Relaxed structures: Cmc21 Ca3Ti2O7(100) on P63mc PbI2(0001) [4H polytype]

3 cells of Ca3Ti2O7(100) on 5 of PbI2(0001), with [011] along [1-100]; the film is strained by +3.3% and −0.6% in the plane and −1.0% along its normal. The learned potential PET-MAD placed the film on the substrate, for up to three pairs of terminations. DFT then relaxed up to 6 Å on each side of the interface, with the rest of the substrate held and the rest of the film rigid, and the same atoms of each slab alone.

The interface (36 Ca, 40 I, 84 O, 20 Pb and 24 Ti atoms), relaxed in r2SCAN+rVV10:
204
Lattice="0 7.915 0 -11.4243 -3.9575 0 0 0 60.48" pbc="T T F"
I -6.857 -1.323 7.699
I -9.142 2.634 7.699
I -4.572 2.634 7.699
I -0.002 2.634 7.699
I -2.287 6.591 7.699
Pb -9.14 -2.643 9.584
Pb -6.855 1.314 9.584
Pb -2.286 1.314 9.584
Pb -4.57 5.272 9.584
Pb -0.001 5.272 9.584
I -9.143 -0.005 11.462
I -4.574 -0.005 11.462
I -6.858 3.953 11.462
I -2.289 3.953 11.462
I -0.004 7.91 11.462
I -9.139 -2.638 14.79
I -6.855 1.319 14.79
I -2.285 1.319 14.79
I -4.57 5.277 14.79
I 0 5.277 14.79
Pb -6.855 -1.319 16.672
Pb -9.139 2.638 16.672
Pb -4.57 2.638 16.672
Pb 0 2.638 16.672
Pb -2.285 6.596 16.672
I -9.139 0 18.553
I -4.57 0 18.553
I 0 0 18.553
I -6.855 3.957 18.553
I -2.285 3.958 18.553
I -6.855 -1.319 21.851
I -9.139 2.638 21.851
I -4.57 2.638 21.851
I 0 2.638 21.851
I -2.285 6.596 21.851
Pb -9.139 -2.638 23.733
Pb -6.855 1.319 23.733
Pb -2.285 1.319 23.733
Pb -4.57 5.277 23.733
Pb 0 5.277 23.733
I -9.139 0 25.614
I -4.57 0 25.614
I 0 0 25.614
I -6.855 3.957 25.614
I -2.285 3.958 25.614
I -9.192 -2.598 28.927
I -6.926 1.387 28.872
I -2.24 1.36 28.935
I -4.522 5.34 28.871
I -11.419 1.316 28.952
Pb -6.811 -1.292 30.725
Pb -4.627 2.662 30.741
Pb -9.166 2.676 30.793
Pb -2.274 6.634 30.781
Pb -11.417 -1.317 30.899
I -9.059 0.05 32.644
I -4.582 0.062 32.604
I -6.844 4.042 32.627
I -2.378 3.989 32.622
I -0.01 0.012 32.77
O -8.219 -2.158 35.663
O -4.406 1.8 35.665
O -7.664 2.352 35.661
O -0.053 2.353 35.664
O -0.598 5.748 35.666
O -3.859 6.315 35.661
Ca -9.646 -0.297 35.926
Ca -2.014 -0.304 35.901
Ca -5.664 -0.157 35.877
Ca -5.815 3.655 35.914
Ca -9.456 3.801 35.86
Ca -1.843 3.797 35.888
O -9.735 1.639 37.236
O -2.12 1.626 37.235
O -11.296 3.963 37.243
O -5.928 5.593 37.229
O -7.497 0.008 37.254
O -3.686 3.967 37.255
Ti -7.818 -2.086 37.502
Ti -0.176 1.848 37.485
Ti -7.793 1.857 37.485
Ti -4.008 1.868 37.507
Ti -3.985 5.814 37.484
Ti -0.199 5.832 37.505
O -9.751 -1.631 37.837
O -4.351 0.031 37.809
O -5.942 2.33 37.833
O -8.154 3.988 37.804
O -0.532 3.99 37.815
O -2.134 6.293 37.827
O -7.478 -1.769 39.427
Ca -9.899 0.095 39.447
Ca -6.07 0.078 39.446
Ca -2.281 0.093 39.446
O -8.075 1.634 39.426
O -0.458 1.627 39.424
O -11.289 2.195 39.429
O -3.67 2.191 39.428
Ca -9.873 4.037 39.444
Ca -2.26 4.037 39.446
Ca -6.089 4.053 39.446
O -4.265 5.591 39.424
O -9.749 -1.677 41.018
O -4.303 0.026 41.041
O -5.941 2.281 41.018
O -8.111 3.983 41.041
O -0.495 3.983 41.041
O -2.133 6.238 41.018
Ti -7.827 -2.079 41.329
Ti -4.019 1.878 41.329
Ti -0.211 5.836 41.329
Ti -7.797 1.872 41.351
Ti -0.181 1.872 41.351
Ti -3.989 5.829 41.351
O -7.544 0.015 41.574
O -9.743 1.68 41.606
O -2.127 1.68 41.606
O -11.352 3.973 41.574
O -3.736 3.973 41.574
O -5.935 5.638 41.606
Ca -9.637 -0.229 43.008
Ca -5.72 -0.155 43.027
Ca -2.021 -0.229 43.008
Ca -5.829 3.728 43.008
Ca -9.528 3.802 43.027
Ca -1.911 3.802 43.027
O -8.197 -2.174 43.216
O -4.388 1.784 43.216
O -7.652 2.317 43.225
O -0.035 2.317 43.225
O -0.58 5.741 43.216
O -3.843 6.274 43.225
O -6.292 -0.196 45.228
O -9.556 0.338 45.22
O -1.94 0.338 45.22
O -10.1 3.762 45.228
O -2.484 3.762 45.228
O -5.748 4.296 45.22
Ca -7.622 -2.131 45.418
Ca -7.733 1.749 45.437
Ca -0.117 1.749 45.437
Ca -3.814 1.826 45.418
Ca -3.925 5.707 45.437
Ca -0.006 5.784 45.418
O -4.03 -0.299 46.84
O -7.839 3.658 46.84
O -0.222 3.658 46.84
O -9.447 -1.964 46.869
O -5.639 1.994 46.869
O -1.831 5.951 46.869
Ti -9.704 -0.106 47.094
Ti -5.923 -0.098 47.117
Ti -2.087 -0.106 47.094
Ti -9.732 3.86 47.117
Ti -5.896 3.851 47.094
Ti -2.115 3.86 47.117
O -6.207 -1.953 47.405
O -7.844 0.301 47.426
O -0.228 0.301 47.426
O -10.015 2.005 47.405
O -2.399 2.005 47.405
O -4.036 4.259 47.426
Ca -7.962 -1.904 49
O -9.98 -0.344 49.014
O -2.364 -0.344 49.014
O -5.578 0.213 49.013
Ca -7.977 2.067 48.996
Ca -4.154 2.053 49
Ca -0.361 2.067 48.996
O -6.172 3.614 49.014
O -9.386 4.17 49.013
O -1.77 4.17 49.013
Ca -4.169 6.024 48.996
Ca -0.346 6.011 49
O -6.244 -1.947 50.644
O -7.849 0.348 50.615
O -0.233 0.348 50.615
O -10.052 2.01 50.644
O -2.436 2.01 50.644
O -4.041 4.306 50.615
Ti -5.907 -0.104 50.942
Ti -9.715 3.854 50.942
Ti -2.099 3.854 50.942
Ti -9.694 -0.117 50.959
Ti -2.078 -0.117 50.959
Ti -5.886 3.84 50.959
O -9.412 -1.966 51.193
O -4.027 -0.328 51.213
O -5.604 1.991 51.193
O -7.835 3.629 51.213
O -0.219 3.629 51.213
O -1.796 5.949 51.193
Ca -7.732 1.679 52.528
Ca -0.116 1.679 52.528
Ca -3.924 5.636 52.528
Ca -7.555 -2.13 52.568
Ca -11.363 1.828 52.568
Ca -3.747 1.828 52.568
O -6.312 -0.174 52.775
O -9.574 0.374 52.778
O -1.958 0.374 52.778
O -10.12 3.783 52.775
O -2.504 3.783 52.775
O -5.766 4.332 52.778

The strained slab of Cmc21 Ca3Ti2O7(100) alone (36 Ca, 84 O and 24 Ti atoms), relaxed in r2SCAN+rVV10:
144
Lattice="0 7.915 0 -11.4243 -3.9575 0 0 0 30.24" pbc="T T F"
O -8.222 -2.141 6.565
O -4.415 1.815 6.564
O -7.672 2.376 6.563
O -0.055 2.375 6.562
O -0.605 5.773 6.565
O -3.863 6.332 6.562
Ca -9.639 -0.29 6.808
Ca -2.022 -0.291 6.808
Ca -5.649 -0.137 6.767
Ca -5.831 3.667 6.808
Ca -9.457 3.822 6.767
Ca -1.84 3.822 6.767
O -7.488 0.026 8.146
O -9.739 1.643 8.132
O -2.123 1.643 8.131
O -11.296 3.983 8.147
O -3.68 3.983 8.146
O -5.931 5.601 8.132
Ti -7.818 -2.068 8.402
Ti -7.796 1.871 8.382
Ti -4.01 1.889 8.402
Ti -0.179 1.87 8.382
Ti -3.987 5.827 8.382
Ti -0.202 5.846 8.402
O -9.754 -1.603 8.728
O -4.356 0.05 8.705
O -5.946 2.355 8.728
O -8.164 4.008 8.706
O -0.548 4.007 8.706
O -2.138 6.312 8.728
O -7.482 -1.749 10.326
Ca -9.9 0.112 10.345
Ca -6.071 0.095 10.343
Ca -2.285 0.112 10.344
O -8.076 1.649 10.323
O -0.461 1.649 10.323
O -11.29 2.208 10.326
O -3.674 2.208 10.326
Ca -9.879 4.052 10.343
Ca -6.093 4.069 10.345
Ca -2.262 4.051 10.344
O -4.268 5.606 10.323
O -9.752 -1.66 11.916
O -4.306 0.043 11.939
O -5.943 2.298 11.916
O -8.114 4 11.939
O -0.497 4 11.939
O -2.135 6.255 11.916
Ti -7.83 -2.062 12.227
Ti -7.799 1.888 12.249
Ti -4.022 1.895 12.227
Ti -0.183 1.889 12.249
Ti -3.991 5.846 12.249
Ti -0.214 5.853 12.227
O -11.355 -3.925 12.472
O -7.547 0.032 12.472
O -9.746 1.697 12.504
O -2.13 1.697 12.504
O -3.739 3.99 12.472
O -5.938 5.655 12.504
Ca -9.64 -0.213 13.906
Ca -2.024 -0.212 13.906
Ca -5.722 -0.139 13.925
Ca -5.832 3.745 13.906
Ca -9.53 3.819 13.925
Ca -1.914 3.819 13.925
O -8.199 -2.157 14.114
O -4.391 1.801 14.114
O -7.654 2.333 14.123
O -0.038 2.333 14.123
O -0.583 5.758 14.114
O -3.846 6.291 14.123
O -6.294 -0.179 16.126
O -9.559 0.355 16.118
O -1.943 0.355 16.118
O -10.102 3.779 16.126
O -2.486 3.779 16.126
O -5.751 4.313 16.118
Ca -7.624 -2.115 16.316
Ca -7.736 1.766 16.334
Ca -3.816 1.843 16.316
Ca -0.119 1.766 16.334
Ca -3.927 5.724 16.334
Ca -0.008 5.8 16.316
O -4.033 -0.282 17.738
O -7.841 3.675 17.738
O -0.225 3.675 17.738
O -9.449 -1.947 17.767
O -5.641 2.011 17.767
O -1.833 5.968 17.767
Ti -9.706 -0.09 17.992
Ti -5.926 -0.081 18.015
Ti -2.09 -0.09 17.992
Ti -9.734 3.877 18.015
Ti -5.898 3.868 17.992
Ti -2.118 3.877 18.015
O -6.209 -1.936 18.303
O -7.846 0.318 18.324
O -0.23 0.318 18.324
O -10.017 2.021 18.303
O -2.401 2.021 18.303
O -4.038 4.276 18.324
Ca -7.964 -1.887 19.898
O -9.982 -0.327 19.912
O -2.366 -0.327 19.912
O -5.58 0.23 19.911
Ca -7.979 2.083 19.894
Ca -4.156 2.07 19.898
Ca -0.363 2.083 19.894
O -6.174 3.63 19.912
O -9.389 4.187 19.911
O -1.772 4.187 19.911
Ca -4.171 6.041 19.894
Ca -0.348 6.028 19.898
O -6.246 -1.931 21.542
O -7.851 0.365 21.512
O -0.235 0.365 21.512
O -10.054 2.027 21.542
O -2.438 2.027 21.542
O -4.043 4.323 21.512
Ti -5.909 -0.087 21.84
Ti -9.717 3.871 21.84
Ti -2.101 3.871 21.84
Ti -9.696 -0.101 21.857
Ti -2.08 -0.101 21.857
Ti -5.888 3.857 21.857
O -9.415 -1.949 22.091
O -4.029 -0.312 22.111
O -5.606 2.008 22.091
O -7.838 3.646 22.111
O -0.221 3.646 22.111
O -1.798 5.966 22.091
Ca -7.734 1.696 23.426
Ca -0.118 1.696 23.426
Ca -3.926 5.653 23.426
Ca -7.558 -2.113 23.465
Ca -11.366 1.845 23.465
Ca -3.75 1.845 23.465
O -6.315 -0.157 23.673
O -9.577 0.391 23.676
O -1.96 0.391 23.676
O -10.123 3.8 23.673
O -2.506 3.8 23.673
O -5.769 4.349 23.676
